Relaxed point defects in MgCrO4 (C2/m)

Each is one defect in a periodic cell, named by the atoms that it adds and removes. Nearby atoms may have rearranged, and its site needn't be the most stable one. Unless it was free, the lattice is the bulk crystal's, which may come from another functional.

O in place of one Mg atom (Cr16Mg15O65, charge -1, atomic moments summing to 0.9 μB), loosely relaxed in r2SCAN:
96
Lattice="-8.3074 0 -6.5374 1.6127 -9.1254 -6.5472 -1.6127 -9.1254 6.5472" pbc="T T T"
O -6.687 -10.625 -10.972
O -6.853 -7.796 -10.867
Mg -5.28 -9.086 -10.755
O -6.453 -12.5 -9.128
O -6.363 -5.923 -9.087
O -5.572 -9.117 -8.723
Cr -5.404 -9.142 -7.118
O -4.66 -13.657 -6.788
O 0.168 -9.444 -6.777
O -4.692 -4.606 -6.776
O -4.752 -10.549 -6.684
O -4.542 -7.859 -6.639
O -6.972 -14.896 -6.48
Mg -3.368 -12.044 -6.523
Mg -8.284 -10.733 -6.521
Mg -3.245 -6.243 -6.534
Mg -8.269 -1.675 -6.516
O -2.224 -10.407 -6.394
O -1.86 -7.728 -6.391
O -6.982 -3.27 -6.433
O -6.983 -12.247 -6.333
O -6.935 -9.085 -6.299
O -6.974 -5.959 -6.329
Cr -6.208 -13.628 -5.953
Cr -1.265 -9.177 -5.945
Cr -6.198 -4.594 -5.948
O -3.426 -12.263 -4.451
O -8.372 -10.503 -4.453
O -8.329 -7.688 -4.54
O -3.395 -6.013 -4.459
O -3.485 -3.198 -4.492
O -3.337 -15.168 -4.432
O -5.998 -13.73 -4.339
O -1.066 -9.238 -4.336
O -6.001 -4.524 -4.341
Mg -1.884 -4.581 -4.169
O -5.504 -16.728 -4.074
Mg -1.925 -13.668 -4.126
Mg -6.822 -9.15 -4.148
O -0.426 -12.274 -3.975
O -0.38 -5.913 -3.953
O -5.278 -10.436 -3.857
O -5.357 -7.739 -3.937
O -5.16 -1.196 -3.938
Cr -4.251 -16.055 -3.319
Cr 0.793 -11.482 -3.265
Cr -9.1 -11.447 -3.269
Cr -4.153 -6.901 -3.26
Cr -8.878 -6.761 -3.305
Cr -4.128 -2.247 -3.282
Cr -4.137 -11.386 -3.218
Cr 0.771 -6.812 -3.244
O -3.307 -17.202 -2.705
O -7.939 -12.349 -2.606
O -3.043 -7.864 -2.598
O -7.654 -6.029 -2.598
O -2.868 -1.536 -2.579
O -2.974 -10.534 -2.492
Mg -6.416 -13.754 -2.392
Mg -1.438 -9.149 -2.367
Mg -6.335 -4.514 -2.338
O -2.248 -13.709 -2.173
O -7.433 -8.941 -2.229
O -2.294 -4.587 -2.166
O -4.869 -15.152 -2.051
O -4.876 -12.339 -2.065
O 0.132 -10.529 -2.06
O -4.927 -3.094 -2.078
O -0.015 -7.712 -2.039
O -4.826 -5.965 -2.046
O -1.089 -16.288 -1.771
Cr -2.08 -13.529 -0.557
Cr -7.054 -9.122 -0.641
Cr -2.083 -4.582 -0.563
O -6.152 -10.458 -0.452
O -1.415 -12.088 -0.21
O -1.375 -9.114 -0.186
O -6.294 -7.78 -0.141
Mg 0.014 -7.483 -0.068
O -1.316 -5.932 -0.106
O -1.286 -3.25 -0.136
O -1.202 -14.704 0.006
Mg -4.947 -12.043 -0.005
Mg -4.995 -6.207 0.029
O -3.661 -7.773 0.171
O -3.617 -13.644 0.27
O -8.426 -9.358 0.291
O -3.593 -4.558 0.278
O -3.655 -10.45 0.372
Cr -2.866 -9.08 0.686
O -2.63 -8.954 2.292
O -1.959 -12.332 2.586
O -1.67 -5.751 2.687
Mg -3.159 -9.231 4.268
O -1.52 -10.551 4.476
O -1.499 -7.699 4.513

O in place of one Mg atom (Cr16Mg15O65, charge +3, atomic moments summing to 0.9 μB), loosely relaxed in r2SCAN:
96
Lattice="-8.3074 0 -6.5374 1.6127 -9.1254 -6.5472 -1.6127 -9.1254 6.5472" pbc="T T T"
O -7.11 -10.684 -11.106
O -6.726 -7.845 -10.751
O -5.565 -8.228 -9.998
O -6.253 -12.223 -9.138
O -5.938 -9.251 -9.072
O -6.525 -5.765 -9.089
Cr -5.566 -9.124 -7.315
O -4.789 -7.768 -7.03
O -4.701 -10.414 -6.939
O -4.691 -4.624 -6.866
O -4.695 -13.627 -6.838
O 0.262 -9.066 -6.758
Mg -8.234 -16.616 -6.542
Mg -3.339 -12.022 -6.48
Mg -3.37 -6.228 -6.542
O -6.988 -3.236 -6.483
Mg -8.29 -1.66 -6.545
O -6.945 -15.076 -6.391
O -7.047 -12.377 -6.394
O -6.956 -9.139 -6.382
O -2.135 -7.821 -6.43
O -7.006 -5.923 -6.298
O -2.016 -10.484 -6.242
Cr -6.209 -13.695 -5.985
Cr -6.201 -4.555 -5.991
Cr -1.26 -9.087 -5.925
O -3.424 -15.324 -4.467
O -3.388 -12.354 -4.456
O -8.39 -10.534 -4.515
O -3.445 -5.942 -4.504
O -5.958 -13.712 -4.386
O -8.292 -7.718 -4.41
O -5.926 -4.432 -4.405
O -3.415 -2.899 -4.427
O -1.029 -8.939 -4.33
Mg -1.928 -13.767 -4.16
Mg -1.932 -4.529 -4.181
O -5.302 -10.553 -4.071
Mg -6.825 -9.187 -4.13
O -5.276 -7.82 -4.042
O -0.485 -6.016 -3.96
O -0.366 -12.581 -3.707
O -5.025 -0.646 -3.508
Cr -3.942 -16.278 -3.251
Cr -9.064 -11.474 -3.299
Cr -4.159 -11.404 -3.312
Cr -4.178 -6.877 -3.323
Cr -9.076 -6.754 -3.293
Cr 0.733 -11.485 -3.242
Cr 0.659 -6.74 -3.119
Cr -3.945 -2.026 -3.142
O -8.008 -5.708 -2.685
O -7.858 -12.315 -2.648
O -3.044 -10.458 -2.639
O -3.026 -7.735 -2.594
O -2.722 -16.837 -2.401
Mg -6.379 -13.694 -2.429
Mg -1.527 -9.122 -2.366
Mg -6.371 -4.487 -2.439
O -2.701 -1.391 -2.391
O -4.984 -15.481 -2.247
O -2.387 -13.97 -2.179
O -7.131 -9.25 -2.161
O -4.953 -5.951 -2.153
O -2.363 -4.483 -2.213
O -4.879 -12.312 -2.097
O -0.007 -10.518 -2.078
O -4.864 -2.911 -2.108
O 0.006 -7.652 -1.922
Cr -2.12 -13.787 -0.591
Cr -2.123 -4.547 -0.608
Cr -7.05 -9.158 -0.55
O -1.386 -12.381 -0.31
O -1.399 -9.118 -0.202
O -6.29 -7.765 -0.156
O -1.344 -5.907 -0.223
Mg -4.969 -12.05 -0.067
Mg -4.984 -6.196 -0.125
O -1.336 -3.225 -0.137
O -1.296 -15.065 -0.026
Mg -0.101 -10.844 -0.017
O -6.289 -10.493 0.02
O -3.707 -10.45 0.143
O -8.6 -9.133 0.086
Mg -0.075 -7.439 0.119
O -3.697 -7.762 0.153
O -3.64 -4.583 0.235
O -3.64 -13.713 0.252
Cr -2.923 -9.111 0.601
O -2.724 -9.11 2.208
O -6.197 -8.591 2.432
O -1.985 -5.994 2.494
O -1.894 -12.426 2.589
Mg -2.8 -9.104 4.221
O -1.47 -10.582 4.466
O -1.421 -7.641 4.494

O in place of one Cr atom (Cr15Mg16O65, charge +2, atomic moments summing to 1.7 μB), loosely relaxed in r2SCAN:
96
Lattice="-8.3074 0 -6.5374 1.6127 -9.1254 -6.5472 -1.6127 -9.1254 6.5472" pbc="T T T"
O -6.806 -10.439 -11.034
O -6.01 -7.176 -10.775
Mg -5.117 -9.279 -10.687
O -5.766 -6.38 -9.893
O -6.329 -12.259 -9.179
O -5.73 -9.038 -8.772
Cr -5.478 -9.108 -7.166
O -4.717 -13.655 -6.809
O -4.644 -10.443 -6.801
O 0.276 -9.086 -6.797
O -4.694 -4.542 -6.825
O -4.708 -7.767 -6.713
Mg -3.378 -6.225 -6.564
O -7.008 -5.889 -6.601
O -7.032 -12.341 -6.506
Mg -3.335 -12.003 -6.528
O -2.061 -7.796 -6.458
O -6.979 -15.042 -6.388
Mg -8.319 -7.454 -6.398
O -6.992 -3.186 -6.378
O -6.984 -9.139 -6.305
O -1.977 -10.447 -6.163
Cr -6.236 -13.65 -6.006
Cr -6.235 -4.571 -6.033
Cr -1.213 -9.047 -5.909
O -3.427 -15.119 -4.479
O -3.461 -12.329 -4.485
O -3.429 -6.073 -4.474
O -3.397 -3.138 -4.454
O -6.039 -13.575 -4.396
O -8.368 -10.747 -4.431
O -8.367 -7.736 -4.44
O -6.053 -4.669 -4.431
O -0.934 -8.827 -4.311
Mg -1.905 -13.69 -4.133
Mg -6.898 -9.2 -4.134
Mg -2.082 -4.594 -4.149
O -5.206 -10.382 -3.961
O -5.512 -7.705 -4.004
O -5.089 -17.122 -3.922
O -0.362 -12.293 -3.934
O -5.384 -1.518 -3.923
O -0.286 -6.019 -3.799
Cr -4.066 -16.063 -3.26
Cr -4.114 -11.362 -3.294
Cr 0.794 -11.372 -3.287
Cr -4.285 -6.936 -3.3
Cr -4.15 -2.276 -3.23
O 0.191 -6.505 -2.731
O -8.056 -12.671 -2.577
O -2.864 -10.59 -2.649
O -3.266 -7.977 -2.614
O -7.993 -5.881 -2.575
O -3.074 -1.277 -2.56
O -2.838 -16.817 -2.541
Mg -6.217 -13.586 -2.392
Mg -1.574 -9.152 -2.419
Mg -6.423 -4.548 -2.418
O -4.931 -15.163 -2.116
O -2.285 -13.804 -2.133
O 0.059 -10.435 -2.099
O -7.299 -9.241 -2.148
O -4.925 -5.978 -2.087
O -2.273 -4.661 -2.144
O -4.857 -12.203 -2.044
O -0.612 -7.193 -1.964
O -4.826 -3.211 -2.032
Cr -7.067 -9.122 -0.553
Cr -2.096 -13.725 -0.53
Cr -2.094 -4.554 -0.539
O -1.351 -9.072 -0.285
Mg 0.033 -16.56 -0.206
O -1.362 -12.333 -0.169
O -6.286 -7.753 -0.217
O -1.338 -3.185 -0.151
O -1.299 -15.044 0.005
Mg -4.955 -12.001 0.026
Mg -0.037 -10.771 -0.039
O -6.295 -10.439 -0.03
Mg -4.978 -6.191 -0.013
O -1.316 -5.879 -0.003
Mg -0.009 -1.629 0.005
O -3.661 -10.426 0.062
O -3.645 -7.735 0.202
O -3.628 -13.721 0.269
O -8.595 -9.049 0.306
O -3.614 -4.537 0.262
Cr -2.875 -9.107 0.559
O -2.644 -9.204 2.156
O -2.004 -12.572 2.583
O -1.965 -5.903 2.58
Cr -0.834 -11.669 3.271
Cr -0.809 -6.796 3.259
Mg -3.041 -9.177 4.129
O -1.548 -10.707 4.439
O -1.544 -7.757 4.413

O in place of one Cr atom (Cr15Mg16O65, charge -2), loosely relaxed in r2SCAN:
96
Lattice="-8.3074 0 -6.5374 1.6127 -9.1254 -6.5472 -1.6127 -9.1254 6.5472" pbc="T T T"
O -6.741 -10.495 -11.003
O -6.74 -7.757 -11.007
Mg -5.194 -9.126 -10.616
Cr -7.494 -11.424 -9.825
Cr -7.495 -6.831 -9.83
O -6.349 -12.349 -9.166
O -6.349 -5.906 -9.172
O -5.553 -9.22 -8.653
O -4.545 -9.141 -7.618
O -4.81 -7.9 -6.871
O -4.702 -13.65 -6.777
O 0.262 -9.127 -6.774
O -4.704 -4.608 -6.777
O -4.749 -10.266 -6.745
Mg -3.473 -11.87 -6.593
Mg -3.47 -6.386 -6.598
Mg -8.301 -16.614 -6.522
Mg -8.195 -10.707 -6.536
Mg -8.189 -7.543 -6.539
O -7.081 -5.789 -6.453
Mg -8.3 -1.641 -6.518
O -7.063 -12.446 -6.442
O -2.015 -10.495 -6.398
O -2.045 -7.797 -6.408
O -6.921 -15.128 -6.286
O -6.906 -3.111 -6.275
O -7.226 -9.127 -6.119
Cr -1.262 -9.136 -5.957
Cr -6.219 -13.715 -5.938
Cr -6.22 -4.535 -5.938
O -3.409 -15.061 -4.477
O -3.436 -12.227 -4.514
O -3.429 -6.029 -4.517
O -3.413 -3.197 -4.472
O -8.413 -10.681 -4.396
O -1.069 -9.127 -4.35
O -8.411 -7.569 -4.399
O -6.006 -13.613 -4.336
Mg -6.86 -9.125 -4.264
O -6.008 -4.654 -4.337
Mg -1.909 -13.621 -4.184
Mg -1.909 -4.631 -4.183
O -5.253 -16.909 -3.981
O -0.331 -12.3 -4.024
O -0.337 -5.957 -4.025
O -5.23 -1.328 -4.002
O -5.318 -10.465 -3.892
O -5.307 -7.794 -3.905
Cr -4.116 -16.004 -3.282
Cr -4.158 -11.369 -3.258
Cr -4.153 -6.886 -3.263
Cr -4.117 -2.243 -3.284
O -2.951 -16.896 -2.606
O -3.001 -10.475 -2.574
O -2.996 -7.778 -2.576
O -2.948 -1.359 -2.605
O -7.979 -12.405 -2.458
O -7.985 -5.845 -2.461
Mg -6.408 -13.706 -2.361
Mg -1.453 -9.128 -2.363
Mg -6.408 -4.551 -2.364
O -2.294 -13.601 -2.189
O -7.277 -9.12 -2.221
O -2.299 -4.643 -2.19
O -4.873 -15.112 -2.084
O -4.881 -12.304 -2.061
O 0.04 -10.559 -2.094
O 0.048 -7.701 -2.097
O -4.881 -5.952 -2.067
O -4.9 -3.115 -2.083
Cr -2.07 -13.641 -0.583
Cr -7.046 -9.125 -0.621
Cr -2.07 -4.617 -0.583
O -1.465 -9.131 -0.286
O -1.247 -14.979 -0.181
O -6.27 -10.484 -0.203
O -6.269 -7.769 -0.196
O -1.232 -3.29 -0.175
O -1.329 -12.281 -0.126
O -1.339 -5.987 -0.138
Mg -4.958 -12.072 0.003
Mg -4.955 -6.184 -0.001
O -3.587 -13.703 0.235
O -3.706 -10.492 0.201
O -8.54 -9.126 0.246
O -3.704 -7.765 0.196
O -3.585 -4.549 0.235
Cr -2.918 -9.129 0.591
O -2.62 -9.127 2.191
O -2.002 -12.433 2.693
O -2.008 -5.824 2.69
Cr -0.831 -11.529 3.353
Cr -0.834 -6.723 3.35
Mg -3.007 -9.126 4.155
O -1.558 -10.553 4.523
O -1.558 -7.702 4.52

O in place of one Cr atom (Cr15Mg16O65, charge +3, atomic moments summing to 0.9 μB), loosely relaxed in r2SCAN:
96
Lattice="-8.3074 0 -6.5374 1.6127 -9.1254 -6.5472 -1.6127 -9.1254 6.5472" pbc="T T T"
O -6.807 -10.476 -11.002
Mg -5.14 -9.305 -10.665
O -6.363 -12.305 -9.128
O -5.774 -8.885 -8.794
Cr -5.487 -9.074 -7.195
O -4.683 -10.45 -6.914
O -4.737 -13.687 -6.766
O 0.254 -9.126 -6.804
O -4.668 -4.525 -6.766
O -4.689 -7.78 -6.668
O -6.999 -5.866 -6.643
O -7.03 -14.992 -6.533
Mg -3.314 -11.956 -6.542
Mg -3.369 -6.228 -6.516
O -6.961 -12.31 -6.377
O -2.047 -7.787 -6.441
Mg -8.305 -7.44 -6.417
O -6.974 -3.173 -6.365
O -6.979 -9.123 -6.307
O -2.013 -10.442 -6.102
Cr -6.234 -13.682 -6.04
Cr -6.238 -4.567 -6.027
Cr -1.223 -9.05 -5.889
O -7.485 -16.114 -4.513
O -3.469 -15.125 -4.472
O -3.592 -12.386 -4.509
O -8.369 -7.716 -4.451
O -8.36 -10.734 -4.423
O -3.402 -6.071 -4.439
O -6.082 -4.71 -4.428
O -3.385 -3.135 -4.429
O -6.221 -13.909 -4.322
O -0.902 -8.807 -4.304
Mg -1.933 -13.689 -4.132
Mg -6.9 -9.168 -4.126
Mg -2.048 -4.593 -4.128
O -5.235 -10.38 -3.976
O -5.48 -7.706 -3.985
O -5.148 -17.114 -3.926
O -0.397 -12.298 -3.908
O -5.402 -1.544 -3.912
O -0.15 -5.972 -3.812
O -7.296 -15.208 -3.728
Cr -4.108 -16.068 -3.256
Cr -9.113 -11.667 -3.253
Cr -4.137 -11.353 -3.314
Cr 0.777 -11.403 -3.259
Cr -4.263 -6.936 -3.269
Cr -4.168 -2.296 -3.209
O 0.325 -6.546 -2.781
O -2.841 -10.598 -2.745
O -2.887 -16.838 -2.55
O -8.006 -12.649 -2.564
O -3.243 -7.968 -2.571
O -8.013 -5.901 -2.542
Mg -6.427 -4.576 -2.462
O -3.115 -1.289 -2.516
Mg -1.559 -9.147 -2.417
Mg -6.209 -13.543 -2.247
O -4.974 -15.166 -2.102
O -2.308 -13.8 -2.128
O 0.066 -10.446 -2.076
O -7.296 -9.209 -2.13
O -4.928 -5.979 -2.063
O -2.272 -4.63 -2.131
O -4.861 -12.159 -2.03
O -0.515 -7.171 -1.999
O -4.856 -3.246 -2.021
Cr -2.079 -13.736 -0.53
Cr -7.072 -9.097 -0.533
Cr -2.098 -4.562 -0.524
O -1.342 -9.06 -0.285
Mg -0.04 -16.638 -0.247
O -1.286 -12.376 -0.166
O -6.314 -7.717 -0.182
O -1.326 -3.209 -0.112
O -1.31 -15.086 -0.017
Mg -0.055 -10.73 -0.022
O -6.285 -10.406 -0.013
O -3.63 -10.44 0.017
Mg -4.923 -6.232 -0.011
O -1.328 -5.903 -0.023
Mg -0.016 -1.645 0.024
Mg -4.943 -11.976 0.064
O -3.644 -7.757 0.237
O -3.599 -13.705 0.285
O -8.614 -9.046 0.316
O -3.63 -4.537 0.274
Cr -2.865 -9.128 0.562
O -2.645 -9.276 2.155
O -1.952 -12.595 2.592
O -1.975 -5.896 2.58
Cr -0.828 -6.799 3.253
Mg -3.069 -9.217 4.122
O -1.54 -10.722 4.447
O -1.575 -7.789 4.376

O in place of one Cr atom (Cr15Mg16O65, charge -1, atomic moments summing to 0.9 μB), loosely relaxed in r2SCAN:
96
Lattice="-8.3074 0 -6.5374 1.6127 -9.1254 -6.5472 -1.6127 -9.1254 6.5472" pbc="T T T"
O -6.745 -10.504 -10.994
O -6.745 -7.75 -11.002
Mg -5.212 -9.127 -10.617
Cr -7.495 -11.441 -9.823
Cr -7.493 -6.816 -9.828
O -6.354 -12.367 -9.159
O -6.346 -5.896 -9.165
O -5.609 -9.211 -8.623
O -4.643 -9.121 -7.578
O -4.7 -13.661 -6.777
O 0.237 -9.124 -6.778
O -4.921 -7.908 -6.839
O -4.702 -4.594 -6.778
O -4.843 -10.239 -6.71
Mg -3.479 -11.902 -6.578
Mg -8.201 -10.756 -6.56
Mg -8.189 -7.5 -6.566
Mg -3.482 -6.354 -6.58
Mg -8.301 -16.618 -6.523
Mg -8.302 -1.636 -6.517
O -7.052 -12.446 -6.438
O -2.056 -10.488 -6.401
O -2.095 -7.807 -6.409
O -7.069 -5.788 -6.45
O -6.923 -15.132 -6.305
O -6.908 -3.106 -6.291
O -7.144 -9.132 -6.143
Cr -1.291 -9.135 -5.967
Cr -6.216 -13.726 -5.94
Cr -6.217 -4.523 -5.94
O -3.412 -15.079 -4.47
O -3.431 -12.237 -4.508
O -3.424 -6.018 -4.51
O -3.417 -3.18 -4.467
O -8.396 -10.608 -4.425
O -1.082 -9.127 -4.365
O -8.394 -7.646 -4.433
O -6.002 -13.632 -4.339
O -6.003 -4.635 -4.34
Mg -1.903 -13.641 -4.183
Mg -6.828 -9.127 -4.207
Mg -1.903 -4.611 -4.182
O -5.271 -16.912 -3.964
O -0.333 -12.317 -4.017
O -0.334 -5.937 -4.014
O -5.243 -1.32 -3.983
O -5.308 -10.47 -3.895
O -5.298 -7.788 -3.909
Cr -4.13 -16.009 -3.273
Cr -4.146 -11.372 -3.255
Cr -4.143 -6.884 -3.26
Cr -4.128 -2.239 -3.274
O -2.969 -16.905 -2.597
O -2.99 -10.476 -2.573
O -2.987 -7.778 -2.576
O -2.959 -1.358 -2.593
O -7.971 -12.373 -2.51
O -7.968 -5.886 -2.515
Mg -6.404 -13.695 -2.365
Mg -1.442 -9.128 -2.366
Mg -6.404 -4.562 -2.367
O -2.292 -13.629 -2.192
O -7.261 -9.118 -2.195
O -2.296 -4.614 -2.193
O -4.89 -15.124 -2.07
O -4.872 -12.302 -2.059
O 0.043 -10.565 -2.091
O 0.055 -7.699 -2.096
O -4.873 -5.955 -2.064
O -4.915 -3.107 -2.072
Cr -2.073 -13.661 -0.586
Cr -7.035 -9.125 -0.594
Cr -2.071 -4.599 -0.587
O -1.386 -9.129 -0.258
O -1.257 -15 -0.177
O -6.255 -10.48 -0.179
O -6.254 -7.773 -0.169
O -1.335 -5.97 -0.151
O -1.239 -3.273 -0.17
O -1.325 -12.302 -0.136
Mg -4.945 -12.063 0.005
Mg -4.942 -6.192 0.003
O -3.59 -13.705 0.237
O -3.662 -10.481 0.181
O -3.66 -7.776 0.177
O -3.588 -4.547 0.236
O -8.542 -9.126 0.256
Cr -2.874 -9.128 0.593
O -2.627 -9.127 2.194
O -1.979 -12.392 2.656
O -1.976 -5.86 2.651
Cr -0.817 -11.485 3.32
Cr -0.816 -6.77 3.313
Mg -3.028 -9.127 4.164
O -1.548 -10.544 4.506
O -1.548 -7.711 4.499

Mg in place of one O atom (Cr16Mg17O63, charge +2, atomic moments summing to 1.8 μB), loosely relaxed in r2SCAN:
96
Lattice="-8.3074 0 -6.5374 1.6127 -9.1254 -6.5472 -1.6127 -9.1254 6.5472" pbc="T T T"
O -6.869 -10.487 -11.022
Mg -5.272 -9.235 -10.728
O -6.434 -7.419 -10.645
Cr -7.485 -11.456 -9.788
O -6.216 -12.231 -9.156
O -5.632 -9.089 -8.686
Mg -5.809 -7.017 -8.597
Cr -5.394 -9.214 -7.053
O -6.747 -5.96 -6.996
O -4.673 -13.643 -6.774
O 0.278 -9.016 -6.789
O -4.663 -4.369 -6.779
O -4.503 -10.485 -6.683
O -4.755 -7.748 -6.709
Mg -8.198 -16.572 -6.631
O -7.025 -12.371 -6.475
Mg -3.213 -12.085 -6.511
Mg -8.277 -7.421 -6.525
Mg -3.383 -6.17 -6.514
O -6.897 -15.061 -6.362
O -2.111 -7.731 -6.379
O -7.083 -3.259 -6.426
O -6.895 -9.244 -6.257
O -1.893 -10.534 -6.053
Cr -6.232 -4.592 -6.149
Cr -6.198 -13.66 -5.969
Cr -1.273 -9.04 -5.923
O -6.184 -4.849 -4.559
O -8.243 -7.665 -4.479
O -3.519 -5.966 -4.473
O -3.596 -15.087 -4.421
O -6.023 -13.576 -4.354
O -3.35 -12.309 -4.436
O -8.353 -10.653 -4.408
O -3.368 -3.073 -4.419
O -0.779 -8.706 -4.214
Mg -1.878 -13.751 -4.126
Mg -6.862 -9.18 -4.096
Mg -2.006 -4.568 -4.121
O -5.254 -17.087 -3.97
O -5.344 -10.592 -4.003
O -0.553 -5.93 -4.009
O -0.268 -12.461 -3.876
O -5.189 -7.957 -3.883
O -5.424 -1.474 -3.929
Cr 0.208 -7.31 -3.715
Cr -4.326 -16.001 -3.252
Cr -4.07 -11.309 -3.317
Cr -9.101 -6.806 -3.301
Cr -4.143 -6.913 -3.235
Cr -4.173 -2.212 -3.228
O -2.957 -10.275 -2.798
O -8.091 -12.626 -2.591
O -8.067 -5.789 -2.602
O -2.904 -7.656 -2.511
O -3.135 -1.185 -2.532
O -3.141 -16.728 -2.45
Mg -6.212 -13.279 -2.4
Mg -6.405 -4.567 -2.443
Mg -1.416 -9.102 -2.263
O -2.344 -13.863 -2.164
O -5.487 -15.219 -2.129
O 0.064 -10.56 -2.052
O -7.242 -9.17 -2.131
O -4.976 -6.014 -2.088
O -2.302 -4.667 -2.126
O -4.825 -3.201 -2.05
O -4.661 -12.153 -1.984
O 0.182 -7.663 -2.027
Cr -2.096 -13.748 -0.567
Cr -7.027 -9.152 -0.531
Cr -2.046 -4.55 -0.538
O -1.379 -12.343 -0.222
O -1.303 -9.078 -0.167
O -1.394 -3.113 -0.209
O -1.249 -15.038 -0.073
O -6.288 -10.515 -0.084
O -6.218 -7.822 -0.111
Mg -0.041 -10.823 0.036
Mg -4.978 -6.193 -0.014
O -1.115 -5.768 -0.025
Mg -0.063 -1.594 -0.005
Mg -4.845 -11.948 0.085
O -3.641 -10.334 0.121
O -3.572 -7.65 0.223
O -3.619 -13.73 0.257
O -8.566 -9.108 0.288
O -3.565 -4.629 0.306
Cr -2.845 -9.03 0.637
O -2.687 -9.092 2.245
O -2.021 -6.033 2.535
O -2.046 -12.357 2.556
Cr -0.851 -11.566 3.282
Mg -3.088 -9.079 4.217
O -1.476 -7.75 4.438
O -1.538 -10.613 4.468

Mg in place of one O atom (Cr16Mg17O63, charge +4), loosely relaxed in r2SCAN:
96
Lattice="-8.3074 0 -6.5374 1.6127 -9.1254 -6.5472 -1.6127 -9.1254 6.5472" pbc="T T T"
O -6.88 -10.472 -11.027
O -6.664 -7.451 -10.877
Mg -5.254 -9.268 -10.735
O -6.28 -12.256 -9.167
O -5.654 -8.952 -8.706
Mg -5.656 -6.934 -8.435
Cr -5.385 -9.21 -7.076
O -6.705 -6.013 -6.94
O -4.679 -13.687 -6.78
O -4.557 -10.542 -6.798
O 0.214 -9.083 -6.773
Mg -8.164 -16.522 -6.658
O -4.65 -7.81 -6.661
O -4.652 -4.357 -6.745
Mg -3.272 -12.154 -6.557
Mg -8.298 -1.675 -6.552
Mg -3.353 -6.117 -6.492
O -6.962 -14.984 -6.38
O -6.947 -12.296 -6.405
O -2.055 -7.787 -6.379
Mg -8.269 -7.391 -6.43
O -7.082 -3.31 -6.389
O -6.873 -9.198 -6.27
Cr -6.203 -4.618 -6.106
O -1.989 -10.419 -6.047
Cr -6.19 -13.64 -5.945
Cr -1.209 -9.045 -5.902
O -3.367 -12.332 -4.496
O -3.446 -5.996 -4.462
O -6.153 -4.872 -4.52
O -3.577 -15.1 -4.403
O -8.352 -10.65 -4.394
O -8.239 -7.682 -4.433
O -3.362 -3.028 -4.433
O -6.008 -13.639 -4.326
O -0.82 -8.727 -4.192
Mg -1.88 -13.76 -4.135
O -5.417 -10.664 -4.093
Mg -6.842 -9.176 -4.075
O -0.571 -6.006 -4.078
Mg -2.021 -4.509 -4.124
O -5.448 -16.917 -3.99
O -0.344 -12.383 -3.875
O -5.328 -1.353 -3.862
O -5.094 -8.012 -3.846
Cr 0.145 -7.354 -3.674
Cr -4.122 -11.33 -3.4
Cr -4.372 -15.976 -3.257
Cr 0.79 -11.432 -3.25
Cr -9.104 -6.819 -3.266
Cr -4.08 -6.934 -3.21
Cr -4.138 -2.21 -3.196
O -3.039 -10.228 -2.97
O -8.078 -12.624 -2.571
O -3.261 -16.846 -2.496
O -2.815 -7.643 -2.47
O -8.056 -5.846 -2.531
Mg -6.2 -13.236 -2.388
Mg -6.421 -4.596 -2.429
O -3.058 -1.283 -2.422
O -2.366 -13.878 -2.173
Mg -1.565 -9.238 -2.187
O -5.437 -15.158 -2.051
O 0.057 -10.494 -2.051
O -7.24 -9.151 -2.119
O 0.272 -7.525 -2.061
O -4.938 -6.038 -2.093
O -2.269 -4.634 -2.135
O -4.852 -3.229 -2.083
O -4.645 -12.12 -2.012
Cr -2.09 -13.754 -0.584
Cr -7.042 -9.151 -0.52
Cr -2.042 -4.535 -0.538
O -1.312 -12.377 -0.258
O -1.265 -9.03 -0.182
O -1.424 -3.087 -0.174
O -1.307 -15.089 -0.092
O -6.315 -10.522 -0.076
O -6.227 -7.834 -0.076
O -3.621 -10.281 -0.015
Mg -4.983 -6.209 -0.013
O -1.095 -5.746 -0.039
Mg -4.825 -11.903 0.068
Mg -0.016 -10.818 0.054
O -3.603 -13.693 0.264
O -8.607 -9.106 0.282
O -3.547 -7.618 0.261
O -3.566 -4.637 0.286
Cr -2.831 -9.016 0.603
O -2.689 -9.18 2.2
O -2.005 -12.407 2.543
O -1.967 -5.991 2.543
Cr -0.839 -11.581 3.283
Mg -3.07 -9.138 4.134
O -1.554 -7.766 4.441
O -1.549 -10.635 4.47
